Relaxed surfaces of CsMgB3F12 (R-3)

Miller indices refer to the conventional cell with roughly a = 9.2 Å, c = 19.7 Å. A slab's termination, or an adsorbate's site, needn't be the most stable one. Unless it was free, the lattice is the bulk crystal's, which may come from another functional.

A (01-12) slab (12 B, 4 Cs, 48 F and 4 Mg atoms), relaxed in r2SCAN with the first 27 atoms held:
68
Lattice="8.4298 0 0 0 9.1611 0 0 0 28.5296" pbc="T T F"
F 7.008 3.809 12.709
Cs 1.575 4.581 12.691
F 1.545 1.642 12.802
B 5.707 4.063 13.019
B 0.797 0.518 13.056
F 4.959 2.939 13.272
Cs 4.929 0 13.384
F 7.925 0.771 13.365
F 1.434 8.969 14.143
F 5.642 4.928 14.162
F 8.345 6.582 14.368
F 3.077 6.109 14.704
F 6.62 7.751 15.334
F 0.753 3.351 15.408
B 7.723 6.953 15.52
F 6.951 3.028 15.787
F 2.838 1.483 15.884
F 4.153 3.376 15.997
B 3.196 6.435 16.033
Mg 1.526 0 16.126
F 0.006 1.291 16.109
Mg 5.741 4.581 16.126
F 3.046 7.87 16.143
B 8.286 2.726 16.219
F 7.329 5.785 16.255
F 0.214 7.678 16.368
F 4.531 6.133 16.465
F 2.49 2.737 7.939
F 6.041 1.31 8.581
B 2.454 2.74 9.283
F 6.392 6.039 9.628
F 2.134 7.727 9.605
F 7.779 7.906 9.632
B 6.547 1.796 9.728
F 6.481 3.259 9.706
F 3.647 5.954 9.686
F 2.253 1.373 9.77
F 7.972 1.476 9.805
F 3.762 3.156 9.807
F 1.515 3.546 9.851
F 4.371 8.136 9.857
Mg 0.833 0.015 9.979
Mg 5.085 4.604 9.98
B 3.381 7.291 10.204
B 7.297 6.814 10.449
F 8.362 6.03 10.785
F 5.952 1.364 10.879
F 6.62 7.31 11.526
F 3.192 7.176 11.565
F 5.075 4.775 11.923
F 0.867 8.829 11.899
B 3.768 2.201 16.726
F 2.3 5.813 16.85
F 4.873 1.397 16.901
F 8.412 3.056 17.546
F 3.16 2.561 17.89
F 5.793 4.229 18.044
F 1.514 0.157 18.06
Cs 6.584 9.034 18.789
F 6.538 6.081 19.19
F 3.413 8.806 19.272
B 5.983 4.813 19.376
B 2.045 8.945 19.392
Cs 1.607 4.609 19.54
F 1.427 7.738 19.713
F 4.739 4.886 19.968
F 6.857 3.994 20.062
F 1.67 0.79 20.247

A (10-14) slab (18 B, 6 Cs, 72 F and 6 Mg atoms), relaxed in r2SCAN with the first 50 atoms held:
102
Lattice="9.1611 0 0 0 12.4494 0 0 0 30.6277" pbc="T T F"
F 2.579 9.474 12.514
F 1.483 11.495 12.462
F 7.87 11.213 12.637
F 1.205 4.868 12.691
F 6.109 0.188 12.845
F 8.39 8.427 12.807
B 6.435 11.304 12.8
B 2.373 5.55 13.172
B 2.208 10.541 13.273
F 7.632 3.454 13.6
B 7.306 4.787 13.645
F 5.352 7.663 13.637
F 5.872 4.878 13.807
F 3.376 11.222 13.754
F 2.001 6.617 13.931
F 3.097 4.596 13.982
F 6.133 10.711 14.071
F 1.41 10.221 14.344
F 7.931 5.482 14.635
Cs 0 1.271 14.844
F 2.939 1.378 14.888
B 5.098 7.811 14.967
F 4.772 2.695 15.162
F 4.233 8.938 15.172
Mg 4.581 4.675 15.314
Mg 4.581 10.899 15.314
F 4.928 0.412 15.456
F 4.389 6.654 15.466
B 4.063 1.538 15.661
F 6.222 7.971 15.74
Cs 0 8.078 15.783
F 1.23 3.868 15.993
F 7.751 11.578 16.284
F 6.064 4.754 16.645
F 3.028 11.088 16.556
F 7.16 2.732 16.697
F 3.289 4.472 16.82
F 5.785 10.576 16.874
F 3.809 1.686 16.991
B 1.855 4.562 16.983
F 1.529 5.896 17.028
B 6.953 11.258 17.355
B 6.788 3.8 17.456
F 0.771 0.922 17.82
F 3.052 9.162 17.783
B 2.726 10.495 17.828
F 7.956 4.481 17.937
F 1.291 10.586 17.99
F 6.582 12.325 18.114
F 7.678 10.304 18.166
F 2.748 12.104 8.077
F 6.085 5.943 8.463
F 6.461 3.685 8.762
F 2.795 10.016 9.031
B 2.545 11.365 9.192
B 6.487 4.947 9.306
F 1.089 11.471 9.554
F 7.911 5.234 9.672
F 1.502 1.939 9.893
F 3.242 11.865 10.295
F 5.746 4.966 10.491
Cs 4.483 8.036 10.534
Cs 4.553 2.067 10.808
F 7.389 7.985 10.794
F 0.008 9.407 10.902
B 0.752 2.009 11.022
F 9.102 3.199 10.981
F 8.978 0.893 11.097
Mg 9.045 5.168 11.216
F 0.298 7.122 11.222
Mg 0.09 11.352 11.169
B 8.546 8.233 11.468
F 5.84 10.621 11.781
F 3.133 5.869 12.071
F 1.508 2.011 12.167
F 7.584 5.406 12.396
F 1.577 3.943 18.232
F 7.654 7.338 18.46
F 6.029 3.48 18.556
F 3.321 11.178 18.847
B 0.615 1.116 19.159
F 8.863 2.228 19.406
Mg 0.116 4.182 19.412
F 0.183 8.457 19.531
Mg 9.071 10.447 19.459
F 0.059 6.151 19.647
B 8.409 7.341 19.606
F 9.153 12.392 19.726
F 1.772 1.365 19.834
Cs 4.608 7.282 19.819
Cs 4.678 1.314 20.094
F 3.415 4.383 20.137
F 5.919 9.934 20.333
F 7.66 7.41 20.735
F 1.25 4.116 20.955
F 8.072 10.328 21.074
B 2.674 4.402 21.322
B 6.616 10.434 21.436
F 6.366 11.783 21.596
F 2.7 5.665 21.866
F 3.076 3.407 22.164
F 6.413 9.695 22.55

A (01-15) slab (18 B, 6 Cs, 72 F and 6 Mg atoms), relaxed in r2SCAN with the first 45 atoms held:
102
Lattice="9.1611 0 0 4.5805 14.7625 0 0 0 28.5087" pbc="T T F"
Mg 9.161 1.1 12.046
F 4.928 5.84 12.068
F 5.81 0.098 12.375
B 6.953 3.381 12.431
Cs 4.581 10.149 12.434
F 10.803 10.13 12.547
F 1.291 2.488 12.667
F 7.751 4.461 12.723
F 7.678 2.19 12.815
B 2.726 2.578 12.83
F 3.028 3.971 12.996
F 7.16 13.663 12.969
B 9.679 10.703 13.091
F 5.785 3.432 13.263
F 6.109 7.942 13.633
F 12.97 12.863 13.704
F 0.192 0.187 13.809
Mg 4.581 4.928 13.81
F 8.969 9.669 13.811
F 9.932 11.755 13.917
F 3.052 1.914 13.987
F 3.376 6.424 14.357
B 13.224 13.915 14.53
F 6.133 5.885 14.625
F 6.582 10.955 14.651
B 6.435 7.278 14.791
F 10.644 7.666 14.806
F 10.571 5.395 14.898
F 7.87 7.368 14.953
F 12.1 14.489 15.073
B 2.208 6.474 15.19
F 3.351 9.758 15.245
Cs 9.161 14.469 15.187
F 4.233 4.016 15.553
Mg 9.161 8.756 15.574
F 4.928 13.496 15.596
F 5.81 7.754 15.903
Cs 9.161 3.043 15.961
B 6.953 11.038 15.959
F 6.222 3.023 16.075
F 10.452 10.144 16.195
F 7.678 9.846 16.343
F 7.751 12.117 16.25
B 11.887 10.234 16.357
F 2.579 6.557 16.497
F 9.126 10.055 7.467
F 8.467 3.299 8.545
B 9.03 10.128 8.798
F 1.513 2.74 8.856
Cs 4.509 2.999 9.051
F 7.987 11.085 9.209
B 9.475 3.116 9.449
F 10.19 10.817 9.387
F 8.84 8.948 9.458
F 4.106 5.824 9.933
F 5.992 0.437 10.115
F 9.076 2.014 10.339
F 9.669 4.236 10.258
Mg 9.133 12.124 10.427
F 5.313 7.626 10.688
F 7.968 13.615 10.808
B 4.375 6.667 10.996
F 10.714 13.081 10.952
F 6.581 3.302 11.125
B 10.993 14.496 11.209
F 6.015 14.717 11.299
F 6.102 12.432 11.354
F 12.408 14.562 11.353
F 3.204 7.252 11.484
Cs 9.324 6.811 11.62
F 3.351 2.101 11.717
B 6.779 13.582 11.662
F 8.794 11.104 12.028
F 12.216 11.647 16.517
B 5.092 3.586 16.616
F 1.988 0.643 16.724
F 5.778 11.112 16.826
F 4.379 2.538 17.336
F 9.294 7.846 17.273
Mg 4.591 12.614 17.263
F 8.785 5.6 17.358
F 5.343 4.62 17.454
F 3.105 9.611 17.519
F 6.259 0.465 17.595
F 10.273 13.016 17.865
B 1.977 0.268 18.048
F 6.005 13.688 18.147
B 8.887 6.738 18.16
F 12.41 13.683 18.352
B 11.019 14.018 18.366
F 3.355 0.176 18.497
Cs 4.594 7.135 18.743
F 7.65 7.081 18.683
F 1.275 1.111 18.835
Mg 4.91 1.363 18.875
F 9.859 6.61 19.113
F 6.172 2.693 19.608
F 10.588 14.438 19.639
F 4.126 2.295 20.401
F 4.901 4.479 20.378
B 5.267 3.201 20.659
F 5.78 2.985 21.875

A (11-23) slab (18 B, 6 Cs, 72 F and 6 Mg atoms), relaxed in r2SCAN with the first 39 atoms held:
102
Lattice="8.4298 0 0 -3.4519 15.0664 0 0 0 27.95" pbc="T T F"
F 1.618 6.054 11.949
F -2.698 14.539 11.946
Mg 5.741 0.888 12.097
F 2.298 2.305 12.247
F -2.018 10.789 12.245
F 3.499 14.4 12.424
F 0.701 14.803 12.473
Cs 6.553 6.191 12.72
B 4.834 14.301 12.942
F 3.556 5.495 13.053
F -0.614 13.031 13.146
B 2.255 5.853 13.232
F 4.893 8.704 13.429
F 4.984 12.948 13.43
B 0.307 14.039 13.622
F 3.168 10.166 13.831
F 1.507 4.932 13.923
F 2.19 7.111 13.919
F -0.375 8.41 13.929
F 8.404 0.077 14.021
F 5.84 1.377 14.031
F 6.523 3.556 14.027
Mg -1.926 11.777 13.975
F 1.41 13.388 14.12
B 4.271 9.515 14.328
F -0.406 10.606 14.52
F -0.315 14.85 14.521
B 5.775 2.635 14.719
F 5.192 10.523 14.804
F 4.473 2.993 14.897
B -0.256 9.253 15.008
Cs 1.477 2.297 15.23
F 3.877 8.751 15.477
F 1.079 9.154 15.526
F 5.731 6.183 15.703
F -1.834 12.765 15.705
Mg 2.289 7.599 15.853
F 6.412 2.433 16.001
F -1.153 9.015 16.004
F 1.893 14.984 7.959
F -1.501 6.97 8.138
F 0.676 7.737 8.076
F 4.123 7.928 8.557
B -0.215 7.059 8.799
Cs -2.25 14.421 9.135
F 0.22 5.775 9.166
F 3.13 13.528 9.229
B 2.016 14.374 9.176
F 2.844 6.181 9.417
Mg 5.911 8.078 9.442
F -0.075 2.346 9.497
F 0.865 13.668 9.527
B 3.448 7.407 9.724
F 6.551 3.669 10.028
F -0.616 7.751 10.006
F 5.684 0.333 10.19
F 5.854 9.751 10.249
F 2.959 1.383 10.254
F 2.615 8.296 10.268
F -1.138 11.539 10.269
Mg 1.579 4.926 10.421
B 7.622 2.964 10.484
F 2.961 3.653 10.495
F 4.602 7.132 10.566
F 5.068 11.845 10.706
B -2.259 11.072 10.892
F 0.1 3.934 11.126
B 3.153 2.349 11.202
F 7.271 2.056 11.503
F 4.498 2.378 11.633
Cs 1.945 11.649 11.781
F 3.518 6.065 16.206
F 0.691 6.432 16.177
B 4.86 6.021 16.758
F -0.619 4.655 16.911
F 5.052 0.275 16.978
B -1.986 12.656 17.181
F 5.052 4.72 17.32
F 3.109 1.408 17.398
B 0.271 5.702 17.386
F 5.452 11.699 17.414
F 2.502 10.544 17.621
F -2.394 13.89 17.62
F 4.99 6.975 17.716
F 2.354 8.238 17.691
F -0.782 12.238 17.688
Mg 6.468 3.363 17.758
B 4.296 0.957 17.935
F 1.363 5.138 17.943
F -0.388 2.061 17.997
F -0.437 6.555 18.18
F 5.074 2.145 18.324
B 2.419 9.471 18.495
Cs 3.117 13.442 18.722
Cs -1.787 9.234 18.945
F 4.135 0.187 19.059
F 1.258 9.523 19.244
F 3.55 9.395 19.288
B -0.317 2.234 19.456
F 7.214 3.395 19.587
F 0.921 2.536 19.861
F 7.542 1.137 20.039
